Relaxed point defects in GaBO3 (R-3c)

Each is one defect in a periodic cell, named by the atoms that it adds and removes. Nearby atoms may have rearranged, and its site needn't be the most stable one. Unless it was free, the lattice is the bulk crystal's, which may come from another functional.

One O vacancy (B24Ga24O71), relaxed in HSE06:
119
Lattice="9.1357 -2.6372 4.7456 18.2714 0 0 2.2839 6.5931 9.4912" pbc="T T T"
O 2.96 0.141 1.209
O 7.535 0.122 1.195
O 12.102 0.143 1.2
O 16.667 0.125 1.189
Ga 11.426 -1.319 2.381
Ga 20.312 -1.08 2.57
B 18.387 -0.099 3.444
O 10.505 0.004 3.55
O 17.736 1.106 3.528
O 8.439 -1.189 3.562
O 13.027 -1.19 3.57
O 17.608 -1.225 3.554
O 22.094 -1.172 3.587
B 4.531 -0.003 3.577
O 5.906 0 3.567
B 9.131 -0.004 3.556
B 13.717 -0.004 3.565
O 15.095 -0.007 3.56
O 3.839 1.192 3.578
O 8.446 1.186 3.555
O 13.031 1.187 3.559
Ga 22.819 -2.632 4.739
Ga 6.85 1.311 4.747
Ga 11.426 1.323 4.743
Ga 16.032 1.287 4.736
Ga 20.61 1.405 4.841
O 10.055 -1.313 5.922
B 11.429 -1.306 5.919
O 14.615 -1.321 5.942
B 15.987 -1.326 5.936
O 19.183 -1.29 5.892
B 20.554 -1.307 5.926
O 23.744 -1.317 5.937
B 25.117 -1.324 5.934
O 7.539 -0.138 5.935
O 12.111 -0.115 5.928
O 16.683 -0.14 5.929
O 21.239 -0.113 5.926
O 9.828 1.438 5.932
O 14.406 1.437 5.927
O 18.983 1.447 5.929
O 5.257 1.452 5.939
O 7.766 2.628 5.93
B 9.138 2.626 5.933
O 12.342 2.628 5.933
B 13.717 2.625 5.928
O 16.918 2.619 5.914
B 18.287 2.637 5.927
O 5.28 3.837 5.934
O 9.823 3.815 5.931
O 14.402 3.813 5.931
O 18.971 3.823 5.936
B 4.598 2.654 5.957
O 21.493 2.67 5.972
Ga 9.153 -0.019 7.113
Ga 13.709 0.006 7.112
Ga 18.276 -0.005 7.12
Ga 22.857 -0.001 7.139
Ga 6.861 3.952 7.129
Ga 11.424 3.95 7.116
Ga 15.984 3.961 7.111
Ga 20.558 3.978 7.147
O 10.755 0.107 8.323
O 15.3 0.124 8.305
O 19.879 0.129 8.301
O 24.474 0.101 8.305
O 8.248 1.295 8.306
B 11.431 1.311 8.312
O 12.803 1.315 8.315
B 15.987 1.315 8.302
O 17.362 1.313 8.297
B 20.568 1.32 8.313
O 21.941 1.319 8.314
B 25.145 1.301 8.303
O 10.736 2.491 8.305
O 15.304 2.505 8.301
O 19.873 2.506 8.309
O 24.453 2.483 8.293
O 8.447 4.075 8.308
O 13.018 4.093 8.299
O 17.576 4.081 8.3
O 22.161 4.086 8.295
B 4.572 5.276 8.313
O 5.945 5.278 8.304
B 9.133 5.266 8.31
O 10.504 5.255 8.31
B 13.698 5.292 8.297
O 15.07 5.281 8.306
B 18.254 5.274 8.304
O 19.627 5.28 8.297
Ga 9.132 2.636 9.501
Ga 18.267 2.629 9.493
Ga 13.708 2.652 9.49
Ga 22.861 2.662 9.524
Ga 6.841 6.571 9.517
Ga 11.411 6.565 9.498
O 21.217 5.133 10.612
O 12.107 2.769 10.678
O 16.674 2.766 10.678
O 21.232 2.758 10.68
O 25.808 2.763 10.684
O 19.168 3.94 10.676
B 20.545 3.945 10.657
B 25.085 3.95 10.683
O 10.045 3.955 10.681
B 11.418 3.956 10.684
O 14.615 3.961 10.678
B 15.988 3.956 10.679
O 23.734 3.952 10.657
O 7.526 5.137 10.692
O 12.104 5.145 10.691
O 16.67 5.147 10.679
Ga 9.111 5.269 11.865
Ga 18.268 5.259 11.859
O 13.02 3.829 13.051
O 17.584 3.818 13.06
O 22.132 3.831 13.076
O 26.706 3.828 13.058
Ga 29.683 3.952 14.229
